Relaxed crystal structures

ScMgB (P-3m1), relaxed in r2SCAN:
{"group": "P-3m1", "cell": {"a": 3.173, "c": 11.478}, "sites": [["Sc", "2c", 0, 0, 0.149], ["Mg", "2d", "1/3", "2/3", 0.3862], ["B", "2d", "1/3", "2/3", 0.0004]]}

ScVB4 (P6/mmm), relaxed in PBEsol:
{"group": "P6/mmm", "cell": {"a": 3.021, "c": 6.54}, "sites": [["Sc", "1a", 0, 0, 0], ["V", "1b", 0, 0, 0.5], ["B", "4h", "1/3", "2/3", 0.2694]]}
